Relaxed structures from a DFT study of CCO adsorbed on Ru(10-15)

They can include metastable forms and reference structures, such as a clean host or a free molecule. Learned potentials proposed many of the starting structures, and made any amorphous part.

A slab (C2ORu80), relaxed in rev-vdW-DF2 with the first 40 atoms held:
83
Lattice="12.5651 0 0 -1.1695 10.7792 0 0 0 22.5" pbc="T T F"
Ru 6.883 0.747 6
Ru 6.591 3.442 6
Ru 6.299 6.136 6
Ru 6.006 8.831 6
Ru 0.308 0.034 6.134
Ru 0.016 2.728 6.134
Ru -0.276 5.423 6.134
Ru -0.569 8.118 6.134
Ru 4.544 1.856 6.804
Ru 4.252 4.551 6.804
Ru 3.96 7.246 6.804
Ru 3.667 9.941 6.804
Ru 10.535 1.143 6.937
Ru 10.242 3.838 6.937
Ru 9.95 6.533 6.937
Ru 9.657 9.227 6.937
Ru 2.498 0.271 7.607
Ru 2.205 2.966 7.607
Ru 1.913 5.661 7.607
Ru 1.621 8.355 7.607
Ru 8.196 2.252 7.741
Ru 7.903 4.947 7.741
Ru 7.611 7.642 7.741
Ru 7.318 10.337 7.741
Ru 0.159 1.381 8.411
Ru -0.134 4.075 8.411
Ru -0.426 6.77 8.411
Ru -0.718 9.465 8.411
Ru 6.149 0.667 8.544
Ru 5.857 3.362 8.544
Ru 5.564 6.057 8.544
Ru 5.272 8.752 8.544
Ru 10.385 2.49 9.214
Ru 10.092 5.185 9.214
Ru 9.8 7.88 9.214
Ru 9.508 10.574 9.214
Ru 3.81 1.777 9.348
Ru 3.518 4.471 9.348
Ru 3.225 7.166 9.348
Ru 2.933 9.861 9.348
Ru 8.323 0.906 9.991
Ru 8.041 3.607 10.011
Ru 7.763 6.3 10.008
Ru 7.471 8.995 10.021
Ru 1.772 0.197 10.119
Ru 1.472 2.89 10.118
Ru 1.182 5.586 10.111
Ru 0.889 8.274 10.11
Ru 6.005 2.009 10.805
Ru 5.702 4.721 10.795
Ru 5.414 7.399 10.797
Ru 5.127 10.107 10.804
Ru 11.989 1.284 10.944
Ru 11.384 6.677 10.945
Ru 11.684 3.974 10.962
Ru 11.1 9.399 10.954
Ru 3.928 0.424 11.639
Ru 3.632 3.118 11.648
Ru 3.34 5.817 11.641
Ru 3.057 8.507 11.641
Ru 9.633 2.481 11.709
Ru 9.332 5.102 11.741
Ru 9.045 7.806 11.736
Ru 8.779 10.45 11.733
Ru 1.592 1.533 12.328
Ru 1.338 4.272 12.321
Ru 0.989 6.928 12.323
Ru 0.723 9.61 12.325
Ru 7.224 3.549 12.475
Ru 6.972 6.213 12.472
Ru 6.654 8.87 12.479
Ru 7.517 0.819 12.603
Ru 11.868 2.629 13.137
Ru 11.615 5.343 13.097
Ru 11.321 8.02 13.096
C 9.414 1.074 13.177
Ru 5.304 1.948 13.239
Ru 5.011 4.642 13.233
Ru 4.727 7.327 13.234
Ru 4.435 10.021 13.237
Ru 11.101 10.716 13.167
C 10.616 1.177 13.948
O 11.124 0.445 14.883

A slab (C2ORu80), relaxed in rev-vdW-DF2 with the first 40 atoms held:
83
Lattice="12.5651 0 0 -1.1695 10.7792 0 0 0 22.5" pbc="T T F"
Ru 6.883 0.747 6
Ru 6.591 3.442 6
Ru 6.299 6.136 6
Ru 6.006 8.831 6
Ru 0.308 0.034 6.134
Ru 0.016 2.728 6.134
Ru -0.276 5.423 6.134
Ru -0.569 8.118 6.134
Ru 4.544 1.856 6.804
Ru 4.252 4.551 6.804
Ru 3.96 7.246 6.804
Ru 3.667 9.941 6.804
Ru 10.535 1.143 6.937
Ru 10.242 3.838 6.937
Ru 9.95 6.533 6.937
Ru 9.657 9.227 6.937
Ru 2.498 0.271 7.607
Ru 2.205 2.966 7.607
Ru 1.913 5.661 7.607
Ru 1.621 8.355 7.607
Ru 8.196 2.252 7.741
Ru 7.903 4.947 7.741
Ru 7.611 7.642 7.741
Ru 7.318 10.337 7.741
Ru 0.159 1.381 8.411
Ru -0.134 4.075 8.411
Ru -0.426 6.77 8.411
Ru -0.718 9.465 8.411
Ru 6.149 0.667 8.544
Ru 5.857 3.362 8.544
Ru 5.564 6.057 8.544
Ru 5.272 8.752 8.544
Ru 10.385 2.49 9.214
Ru 10.092 5.185 9.214
Ru 9.8 7.88 9.214
Ru 9.508 10.574 9.214
Ru 3.81 1.777 9.348
Ru 3.518 4.471 9.348
Ru 3.225 7.166 9.348
Ru 2.933 9.861 9.348
Ru 8.348 0.911 10.021
Ru 8.03 3.601 9.991
Ru 7.749 6.302 10.011
Ru 7.471 8.995 10.008
Ru 1.766 0.19 10.11
Ru 1.48 2.892 10.119
Ru 1.18 5.585 10.118
Ru 0.889 8.281 10.111
Ru 6.004 2.022 10.804
Ru 5.712 4.703 10.805
Ru 5.409 7.416 10.795
Ru 5.122 10.093 10.797
Ru 11.697 3.979 10.944
Ru 11.092 9.372 10.946
Ru 11.977 1.315 10.955
Ru 11.391 6.669 10.962
Ru 3.934 0.423 11.641
Ru 3.636 3.119 11.639
Ru 3.34 5.812 11.649
Ru 3.048 8.512 11.64
Ru 9.656 2.366 11.733
Ru 9.34 5.176 11.709
Ru 9.039 7.797 11.741
Ru 8.753 10.501 11.736
Ru 1.6 1.525 12.325
Ru 1.3 4.228 12.328
Ru 1.046 6.967 12.32
Ru 0.697 9.622 12.323
Ru 7.53 0.786 12.48
Ru 6.931 6.244 12.474
Ru 6.679 8.908 12.472
Ru 7.224 3.514 12.603
Ru 11.575 5.324 13.137
Ru 11.323 8.038 13.097
Ru 11.029 10.715 13.097
Ru 5.312 1.937 13.238
Ru 11.978 2.632 13.167
C 9.122 3.769 13.178
Ru 5.011 4.643 13.239
Ru 4.719 7.337 13.233
Ru 4.435 10.021 13.234
C 10.323 3.871 13.948
O 10.832 3.141 14.885

A slab (C2ORu80), relaxed in rev-vdW-DF2 with the first 40 atoms held:
83
Lattice="12.5651 0 0 -1.1695 10.7792 0 0 0 22.5" pbc="T T F"
Ru 6.883 0.747 6
Ru 6.591 3.442 6
Ru 6.299 6.136 6
Ru 6.006 8.831 6
Ru 0.308 0.034 6.134
Ru 0.016 2.728 6.134
Ru -0.276 5.423 6.134
Ru -0.569 8.118 6.134
Ru 4.544 1.856 6.804
Ru 4.252 4.551 6.804
Ru 3.96 7.246 6.804
Ru 3.667 9.941 6.804
Ru 10.535 1.143 6.937
Ru 10.242 3.838 6.937
Ru 9.95 6.533 6.937
Ru 9.657 9.227 6.937
Ru 2.498 0.271 7.607
Ru 2.205 2.966 7.607
Ru 1.913 5.661 7.607
Ru 1.621 8.355 7.607
Ru 8.196 2.252 7.741
Ru 7.903 4.947 7.741
Ru 7.611 7.642 7.741
Ru 7.318 10.337 7.741
Ru 0.159 1.381 8.411
Ru -0.134 4.075 8.411
Ru -0.426 6.77 8.411
Ru -0.718 9.465 8.411
Ru 6.149 0.667 8.544
Ru 5.857 3.362 8.544
Ru 5.564 6.057 8.544
Ru 5.272 8.752 8.544
Ru 10.385 2.49 9.214
Ru 10.092 5.185 9.214
Ru 9.8 7.88 9.214
Ru 9.508 10.574 9.214
Ru 3.81 1.777 9.348
Ru 3.518 4.471 9.348
Ru 3.225 7.166 9.348
Ru 2.933 9.861 9.348
Ru 8.35 0.906 10.009
Ru 8.056 3.599 10.011
Ru 7.752 6.295 10.003
Ru 7.471 8.993 10.011
Ru 1.766 0.194 10.111
Ru 1.474 2.883 10.112
Ru 1.184 5.578 10.115
Ru 0.893 8.279 10.116
Ru 5.999 2.015 10.8
Ru 5.708 4.71 10.796
Ru 5.414 7.406 10.796
Ru 5.125 10.1 10.796
Ru 11.963 1.298 10.944
Ru 11.682 3.999 10.948
Ru 11.397 6.69 10.912
Ru 11.099 9.38 10.948
Ru 3.933 0.432 11.638
Ru 3.637 3.113 11.643
Ru 3.333 5.818 11.646
Ru 9.626 2.406 11.738
Ru 3.045 8.509 11.651
Ru 8.749 10.494 11.739
Ru 9.33 5.106 11.769
Ru 9.04 7.794 11.767
Ru 1.565 1.533 12.328
Ru 1.316 4.214 12.321
Ru 0.991 6.924 12.327
Ru 0.729 9.637 12.32
Ru 7.553 0.821 12.472
Ru 7.241 3.505 12.475
Ru 6.932 6.207 12.474
Ru 6.656 8.913 12.473
Ru 11.91 2.655 13.087
Ru 11.607 5.367 13.091
Ru 11.318 8.027 13.092
Ru 11.034 10.741 13.088
Ru 5.318 1.939 13.234
Ru 5.01 4.63 13.228
Ru 4.719 7.333 13.23
Ru 4.437 10.025 13.23
C 9.782 6.515 13.401
C 9.253 6.46 14.635
O 8.856 6.418 15.732

A slab (C2ORu80), relaxed in rev-vdW-DF2 with the first 40 atoms held:
83
Lattice="12.5651 0 0 -1.1695 10.7792 0 0 0 22.5" pbc="T T F"
Ru 6.883 0.747 6
Ru 6.591 3.442 6
Ru 6.299 6.136 6
Ru 6.006 8.831 6
Ru 0.308 0.034 6.134
Ru 0.016 2.728 6.134
Ru -0.276 5.423 6.134
Ru -0.569 8.118 6.134
Ru 4.544 1.856 6.804
Ru 4.252 4.551 6.804
Ru 3.96 7.246 6.804
Ru 3.667 9.941 6.804
Ru 10.535 1.143 6.937
Ru 10.242 3.838 6.937
Ru 9.95 6.533 6.937
Ru 9.657 9.227 6.937
Ru 2.498 0.271 7.607
Ru 2.205 2.966 7.607
Ru 1.913 5.661 7.607
Ru 1.621 8.355 7.607
Ru 8.196 2.252 7.741
Ru 7.903 4.947 7.741
Ru 7.611 7.642 7.741
Ru 7.318 10.337 7.741
Ru 0.159 1.381 8.411
Ru -0.134 4.075 8.411
Ru -0.426 6.77 8.411
Ru -0.718 9.465 8.411
Ru 6.149 0.667 8.544
Ru 5.857 3.362 8.544
Ru 5.564 6.057 8.544
Ru 5.272 8.752 8.544
Ru 10.385 2.49 9.214
Ru 10.092 5.185 9.214
Ru 9.8 7.88 9.214
Ru 9.508 10.574 9.214
Ru 3.81 1.777 9.348
Ru 3.518 4.471 9.348
Ru 3.225 7.166 9.348
Ru 2.933 9.861 9.348
Ru 8.322 0.903 10.014
Ru 8.044 3.602 10.01
Ru 7.767 6.296 10.009
Ru 7.459 8.987 10.01
Ru 1.771 0.189 10.12
Ru 1.479 2.889 10.119
Ru 1.18 5.583 10.112
Ru 0.891 8.273 10.112
Ru 6.003 2.011 10.793
Ru 5.705 4.718 10.798
Ru 5.414 7.397 10.801
Ru 5.128 10.104 10.792
Ru 11.992 1.301 10.916
Ru 11.687 3.988 10.946
Ru 11.378 6.688 10.946
Ru 11.1 9.391 10.946
Ru 3.925 0.43 11.643
Ru 3.342 5.818 11.642
Ru 9.652 2.425 11.726
Ru 3.633 3.117 11.656
Ru 9.335 5.096 11.738
Ru 9.04 7.804 11.737
Ru 3.05 8.507 11.651
Ru 8.777 10.481 11.727
Ru 1.57 1.533 12.333
Ru 1.311 4.246 12.324
Ru 0.983 6.924 12.328
Ru 0.73 9.603 12.325
Ru 7.235 3.533 12.474
Ru 6.977 6.211 12.472
Ru 6.654 8.882 12.475
Ru 7.564 0.822 12.594
Ru 11.862 2.631 13.101
Ru 11.616 5.34 13.086
Ru 11.32 8.055 13.086
Ru 10.98 10.754 13.101
Ru 5.309 1.942 13.232
Ru 5.021 4.635 13.231
Ru 4.731 7.33 13.234
Ru 4.431 10.022 13.229
C 10.306 1.117 13.3
C 9.124 0.991 14.109
O 8.788 0.955 15.264

A slab (C2ORu80), relaxed in rev-vdW-DF2 with the first 40 atoms held:
83
Lattice="12.5651 0 0 -1.1695 10.7792 0 0 0 22.5" pbc="T T F"
Ru 6.883 0.747 6
Ru 6.591 3.442 6
Ru 6.299 6.136 6
Ru 6.006 8.831 6
Ru 0.308 0.034 6.134
Ru 0.016 2.728 6.134
Ru -0.276 5.423 6.134
Ru -0.569 8.118 6.134
Ru 4.544 1.856 6.804
Ru 4.252 4.551 6.804
Ru 3.96 7.246 6.804
Ru 3.667 9.941 6.804
Ru 10.535 1.143 6.937
Ru 10.242 3.838 6.937
Ru 9.95 6.533 6.937
Ru 9.657 9.227 6.937
Ru 2.498 0.271 7.607
Ru 2.205 2.966 7.607
Ru 1.913 5.661 7.607
Ru 1.621 8.355 7.607
Ru 8.196 2.252 7.741
Ru 7.903 4.947 7.741
Ru 7.611 7.642 7.741
Ru 7.318 10.337 7.741
Ru 0.159 1.381 8.411
Ru -0.134 4.075 8.411
Ru -0.426 6.77 8.411
Ru -0.718 9.465 8.411
Ru 6.149 0.667 8.544
Ru 5.857 3.362 8.544
Ru 5.564 6.057 8.544
Ru 5.272 8.752 8.544
Ru 10.385 2.49 9.214
Ru 10.092 5.185 9.214
Ru 9.8 7.88 9.214
Ru 9.508 10.574 9.214
Ru 3.81 1.777 9.348
Ru 3.518 4.471 9.348
Ru 3.225 7.166 9.348
Ru 2.933 9.861 9.348
Ru 8.336 0.903 10.01
Ru 8.03 3.598 10.014
Ru 7.752 6.297 10.01
Ru 7.474 8.99 10.009
Ru 1.768 0.189 10.112
Ru 1.479 2.884 10.12
Ru 1.187 5.583 10.12
Ru 0.888 8.278 10.112
Ru 6.005 2.02 10.792
Ru 5.711 4.706 10.793
Ru 5.413 7.412 10.798
Ru 5.121 10.092 10.801
Ru 11.977 1.307 10.946
Ru 11.699 3.996 10.916
Ru 11.395 6.682 10.946
Ru 11.086 9.383 10.946
Ru 3.632 3.125 11.643
Ru 3.049 8.512 11.642
Ru 3.927 0.422 11.651
Ru 9.654 2.396 11.727
Ru 9.36 5.12 11.726
Ru 3.341 5.811 11.656
Ru 9.042 7.791 11.738
Ru 8.748 10.499 11.737
Ru 1.607 1.518 12.325
Ru 1.278 4.228 12.333
Ru 1.019 6.942 12.324
Ru 0.691 9.619 12.328
Ru 7.531 0.798 12.475
Ru 6.943 6.228 12.474
Ru 6.684 8.906 12.472
Ru 7.271 3.517 12.596
Ru 11.857 2.67 13.101
Ru 11.569 5.326 13.102
Ru 11.325 8.035 13.087
Ru 11.029 10.751 13.087
Ru 5.307 1.938 13.229
Ru 5.016 4.637 13.232
Ru 4.728 7.33 13.232
Ru 4.438 10.025 13.234
C 10.017 3.812 13.301
C 8.831 3.69 14.106
O 8.494 3.659 15.26
